Relaxed surfaces of Si (Fd-3m)

Miller indices refer to the conventional cell with roughly a = 5.4 Å. A slab's termination, or an adsorbate's site, needn't be the most stable one. Unless it was free, the lattice is the bulk crystal's, which may come from another functional.

A (210) slab (Si52), relaxed in r2SCAN:
52
Lattice="5.4442 0 0 0 12.1735 0 0 0 29.5456" pbc="T T F"
Si 0.092 6.965 7.067
Si 0.538 2.682 7.742
Si 5.007 4.858 7.96
Si 3.768 8.543 8.04
Si 3.115 10.839 8.165
Si 4.667 0.623 8.632
Si 1.892 7.136 8.621
Si 3.105 5.172 9.234
Si 0.922 11.227 9.283
Si 1.837 3.226 9.728
Si 4.85 9.504 9.962
Si 3.367 1.485 10.456
Si 0.66 7.596 10.569
Si 4.665 5.754 11.032
Si 2.041 11.891 11.227
Si 0.622 3.927 11.641
Si 3.416 10.07 11.784
Si 4.699 2.134 12.293
Si 2.041 8.224 12.376
Si 3.391 6.377 12.937
Si 0.601 0.313 12.974
Si 1.988 4.562 13.477
Si 4.734 10.646 13.632
Si 3.334 2.738 14.117
Si 0.677 8.834 14.211
Si 1.986 0.913 14.773
Si 4.754 7 14.773
Si 0.677 5.166 15.335
Si 3.334 11.262 15.429
Si 4.734 3.353 15.914
Si 1.988 9.438 16.069
Si 0.601 1.513 16.572
Si 3.391 7.622 16.608
Si 2.041 5.776 17.169
Si 4.699 11.865 17.252
Si 3.416 3.93 17.762
Si 0.622 10.072 17.904
Si 2.041 2.109 18.318
Si 4.665 8.246 18.513
Si 0.66 6.404 18.976
Si 3.367 0.341 19.09
Si 4.85 4.496 19.583
Si 1.837 10.774 19.818
Si 0.922 2.773 20.262
Si 3.105 8.828 20.311
Si 4.667 1.203 20.913
Si 1.892 6.864 20.925
Si 3.115 3.161 21.38
Si 3.768 5.457 21.505
Si 5.007 9.141 21.586
Si 0.538 11.317 21.804
Si 0.092 7.034 22.479

A (211) slab (Si56), relaxed in r2SCAN:
56
Lattice="7.6992 0 0 0 9.4296 0 0 0 28.1667" pbc="T T F"
Si 2.874 0.294 6.634
Si 6.038 2.736 6.906
Si 6.673 0.611 7.396
Si 3.765 2.25 7.381
Si 0.912 6.649 7.604
Si 1.01 9.014 7.943
Si 4.706 8.962 7.908
Si 4.805 6.724 8.456
Si 2.723 5.901 8.946
Si 6.689 3.548 9.043
Si 6.88 5.901 9.039
Si 2.874 3.556 9.083
Si 0.931 2.721 10.116
Si 0.982 0.376 10.164
Si 4.843 0.401 10.174
Si 4.813 2.781 10.24
Si 2.915 6.688 11.225
Si 6.742 6.686 11.289
Si 2.914 9.046 11.283
Si 6.759 9.037 11.287
Si 0.953 3.534 12.352
Si 0.988 5.892 12.358
Si 4.808 5.891 12.375
Si 4.797 3.539 12.457
Si 2.902 0.4 13.513
Si 6.752 0.394 13.503
Si 6.745 2.749 13.51
Si 2.859 2.756 13.518
Si 0.98 6.679 14.588
Si 4.787 6.685 14.593
Si 0.976 9.033 14.606
Si 4.831 9.039 14.614
Si 2.878 3.535 15.746
Si 6.74 3.548 15.732
Si 2.882 5.895 15.745
Si 6.728 5.904 15.655
Si 0.976 0.39 16.826
Si 4.875 0.389 16.841
Si 0.963 2.741 16.844
Si 4.812 2.744 16.847
Si 6.75 6.679 17.874
Si 2.924 9.046 17.899
Si 2.867 6.688 17.982
Si 6.79 9.059 18.021
Si 4.804 5.848 19.007
Si 0.849 3.514 19.091
Si 4.931 3.499 19.123
Si 0.929 5.873 19.055
Si 2.874 2.55 19.695
Si 2.935 0.27 20.197
Si 6.632 0.66 20.238
Si 6.749 2.97 20.526
Si 5.718 7.144 20.699
Si 0.8 8.831 20.688
Si 0.28 6.683 21.185
Si 4.863 9.104 21.459

A (310) slab (Si60), relaxed in r2SCAN:
60
Lattice="10.1851 0 0 4.365 9.2023 0 0 0 26.632" pbc="T T F"
Si 14.2 9.163 7.08
Si 8.505 8.913 7.584
Si 10.545 3.717 7.722
Si 6.223 8.308 7.862
Si 4.638 1.936 8.13
Si 12.758 7.713 8.09
Si 6.051 6.033 8.336
Si 9.26 1.82 8.445
Si 2.628 3.044 8.609
Si 10.397 7.592 8.573
Si 6.853 1.955 9.332
Si 9.867 5.377 9.328
Si 2.649 0.786 9.505
Si 3.99 6.465 9.45
Si 7.608 5.649 10.111
Si 10.503 1.018 10.334
Si 3.183 4.492 10.376
Si 10.606 9.108 10.375
Si 6.901 3.597 11.062
Si 11.203 4.787 11.197
Si 3.998 8.122 11.173
Si 4.061 0.098 11.26
Si 7.663 7.18 11.937
Si 10.522 2.677 12.016
Si 4.734 3.786 12.012
Si 12.028 8.395 12.097
Si 4.028 1.738 12.924
Si 8.319 2.891 12.853
Si 11.27 6.331 12.939
Si 5.496 7.439 12.856
Si 1.825 1.952 13.693
Si 9.067 6.544 13.708
Si 7.599 0.843 13.776
Si 4.776 5.391 13.779
Si 5.432 9.089 14.535
Si 8.361 4.496 14.62
Si 12.758 5.605 14.616
Si 5.432 1.102 14.694
Si 1.892 3.495 15.435
Si 9.035 8.184 15.372
Si 9.098 0.16 15.459
Si 6.194 4.685 15.57
Si 9.912 3.79 16.256
Si 12.777 7.264 16.298
Si 6.854 8.377 16.257
Si 5.487 2.633 16.521
Si 10.446 7.496 17.127
Si 9.105 1.817 17.182
Si 3.228 2.905 17.304
Si 6.242 6.327 17.3
Si 10.467 5.238 18.023
Si 2.698 0.69 18.059
Si 3.835 6.462 18.187
Si 7.044 2.249 18.296
Si 0.337 0.569 18.542
Si 8.457 6.346 18.502
Si 11.237 9.176 18.77
Si 2.55 4.565 18.91
Si 8.955 8.571 19.048
Si 13.445 8.322 19.552

A (531) slab (Si60), relaxed in r2SCAN with the first 24 atoms held:
60
Lattice="6.6677 0 0 2.2226 13.1489 0 0 0 27.5235" pbc="T T F"
Si 3.334 0.564 11.461
Si 4.445 7.138 11.461
Si 5.556 1.315 11.691
Si 6.668 7.889 11.691
Si 5.556 3.569 12.381
Si 6.668 10.143 12.381
Si 1.111 4.32 12.611
Si 2.223 10.895 12.611
Si 0 0 13.302
Si 1.111 6.574 13.302
Si 2.223 0.751 13.532
Si 3.334 7.326 13.532
Si 2.223 3.005 14.222
Si 3.334 9.58 14.222
Si 4.445 3.757 14.452
Si 5.556 10.331 14.452
Si 4.445 6.011 15.142
Si 5.556 12.585 15.142
Si 5.556 0.188 15.372
Si 6.668 6.762 15.372
Si 5.556 2.442 16.062
Si 6.668 9.016 16.062
Si 1.111 3.193 16.292
Si 2.223 9.768 16.292
Si 2.339 4.491 6.923
Si 4.14 8.286 7.519
Si 3.065 2.116 7.627
Si 4.03 5.902 7.651
Si 4.68 12.926 8.05
Si 5.217 2.425 8.397
Si 6.195 9.005 8.389
Si 6.578 11.37 8.569
Si 5.641 4.665 8.726
Si 2.421 12.094 8.77
Si 1.21 5.38 8.858
Si 6.64 1.094 9.631
Si 7.785 7.692 9.56
Si 3.362 8.466 9.788
Si 2.206 1.875 9.865
Si 3.335 10.734 10.502
Si 2.224 4.147 10.574
Si 4.443 4.885 10.787
Si 5.589 11.464 10.756
Si 1.065 5.451 17.014
Si 2.2 11.997 16.974
Si 4.421 12.79 17.203
Si 3.312 6.183 17.262
Si 2.355 1.869 17.871
Si 3.179 8.48 17.993
Si 5.423 9.161 18.124
Si 4.599 2.549 18.215
Si 5.87 11.402 18.352
Si 4.253 4.799 18.967
Si 6.74 5.615 19.194
Si 7.948 11.891 19.161
Si 7.055 8.016 19.284
Si 0.921 2.552 19.544
Si 2.051 9.501 19.881
Si 5.665 1.236 19.959
Si 1.91 4.494 20.359

A (221) slab (Si30), relaxed in r2SCAN:
30
Lattice="3.8496 0 0 0 11.5488 0 0 0 26.8767" pbc="T T F"
Si 2.887 4.018 7.425
Si 2.887 10.92 7.372
Si 0.962 0.638 7.618
Si 0.962 2.865 8.097
Si 2.887 5.714 9.017
Si 0.962 6.973 9.146
Si 2.887 10.237 9.602
Si 0.962 9.025 10.153
Si 0.962 1.895 10.35
Si 2.887 0.641 10.912
Si 2.887 5.147 11.376
Si 0.962 3.829 11.762
Si 0.962 8.322 12.398
Si 2.887 7.033 12.816
Si 2.887 11.538 13.175
Si 0.962 10.276 13.701
Si 0.962 3.232 14.061
Si 2.887 1.944 14.479
Si 2.887 6.437 15.114
Si 0.962 5.119 15.5
Si 0.962 9.625 15.965
Si 2.887 8.37 16.527
Si 2.887 1.241 16.724
Si 0.962 0.029 17.274
Si 2.887 3.293 17.731
Si 0.962 4.552 17.859
Si 2.887 7.4 18.78
Si 2.887 9.628 19.258
Si 0.962 6.248 19.452
Si 0.962 10.895 19.505

A (511) slab (Si60), relaxed in r2SCAN with the first 30 atoms held:
60
Lattice="7.6992 0 0 -1.9248 10.0016 0 0 0 29.4359" pbc="T T F"
Si 0.962 5.001 11.051
Si 4.812 5.001 11.051
Si 2.887 0.926 11.313
Si 6.737 0.926 11.313
Si 0.962 8.705 12.099
Si 4.812 8.705 12.099
Si 2.887 4.63 12.361
Si 6.737 4.63 12.361
Si 2.887 2.408 13.146
Si 6.737 2.408 13.146
Si -0.962 8.335 13.408
Si 2.887 8.335 13.408
Si -0.962 6.112 14.194
Si 2.887 6.112 14.194
Si 0.962 2.037 14.456
Si 4.812 2.037 14.456
Si -0.962 9.816 15.242
Si 2.887 9.816 15.242
Si 0.962 5.742 15.504
Si 4.812 5.742 15.504
Si 0.962 3.519 16.29
Si 4.812 3.519 16.29
Si 0.962 9.446 16.551
Si 4.812 9.446 16.551
Si 0.962 7.223 17.337
Si 4.812 7.223 17.337
Si 2.887 3.149 17.599
Si 6.737 3.149 17.599
Si 2.887 0.926 18.385
Si 6.737 0.926 18.385
Si 6.675 1.145 6.607
Si 3.596 6.048 7.121
Si 5.851 5.663 7.637
Si 6.694 3.445 7.793
Si 2.957 4.212 8.27
Si -1.716 9.843 8.293
Si 3.593 9.874 8.308
Si -1.023 7.578 8.83
Si 2.987 7.624 8.83
Si 0.919 3.508 9.19
Si 4.849 3.401 9.302
Si 0.953 1.28 10.004
Si 4.823 1.226 10.07
Si 0.98 7.253 10.139
Si 4.811 7.221 10.268
Si 2.901 6.91 18.554
Si -0.961 6.838 18.682
Si 2.873 4.718 19.304
Si 6.599 4.624 19.498
Si 4.758 0.665 19.729
Si 1.018 0.507 19.804
Si 2.936 8.384 20.377
Si 0.953 4.585 20.651
Si -0.725 8.152 20.685
Si 4.588 4.432 20.882
Si 1.896 2.403 20.995
Si 4.82 7.564 21.426
Si 4.125 2.165 21.497
Si 1.389 6.899 21.466
Si 3.649 5.965 22.562

A (331) slab (Si24), relaxed in r2SCAN:
24
Lattice="3.8496 0 0 1.9248 8.39 0 0 0 27.771" pbc="T T F"
Si 4.813 7.523 7.103
Si 0.963 0.378 7.484
Si 2.887 3.794 8.151
Si 0.963 2.526 8.34
Si 4.812 6.813 9.358
Si 2.887 5.51 9.712
Si 0.962 1.541 10.568
Si 2.887 0.209 10.893
Si 2.887 4.629 11.891
Si 0.962 3.3 12.155
Si 4.812 7.74 13.096
Si 2.887 6.42 13.429
Si 0.962 2.412 14.342
Si 2.887 1.092 14.675
Si 2.887 5.532 15.616
Si 4.812 4.203 15.88
Si 2.887 0.232 16.877
Si 2.887 7.29 17.203
Si 0.962 3.322 18.059
Si 2.887 2.019 18.413
Si 2.887 6.306 19.431
Si 4.812 5.037 19.62
Si 0.962 0.063 20.287
Si 2.887 1.309 20.668

A (511) slab (Si30), relaxed in r2SCAN:
30
Lattice="3.8496 0 0 -1.9248 10.0016 0 0 0 29.6979" pbc="T T F"
Si 2.887 1.165 7.829
Si 2.887 3.455 7.807
Si -0.962 9.929 8.25
Si -0.962 7.676 8.893
Si 0.962 3.47 9.197
Si 0.962 1.362 10.207
Si 0.962 7.274 10.16
Si 0.962 5.043 10.964
Si 2.887 0.901 11.448
Si 0.962 8.666 12.09
Si 2.887 4.657 12.3
Si 2.887 2.459 13.2
Si -0.962 8.297 13.38
Si -0.962 6.099 14.188
Si 0.962 2.057 14.498
Si -0.962 9.797 15.2
Si 0.962 5.754 15.51
Si 0.962 3.556 16.318
Si 0.962 9.395 16.498
Si 0.962 7.196 17.398
Si 2.887 3.188 17.608
Si 2.887 0.951 18.249
Si -0.962 6.811 18.734
Si 0.962 0.49 19.49
Si 2.887 4.58 19.538
Si -0.962 8.384 20.5
Si 0.962 4.178 20.805
Si 0.962 1.925 21.448
Si 2.887 0.687 21.869
Si 0.962 8.399 21.891
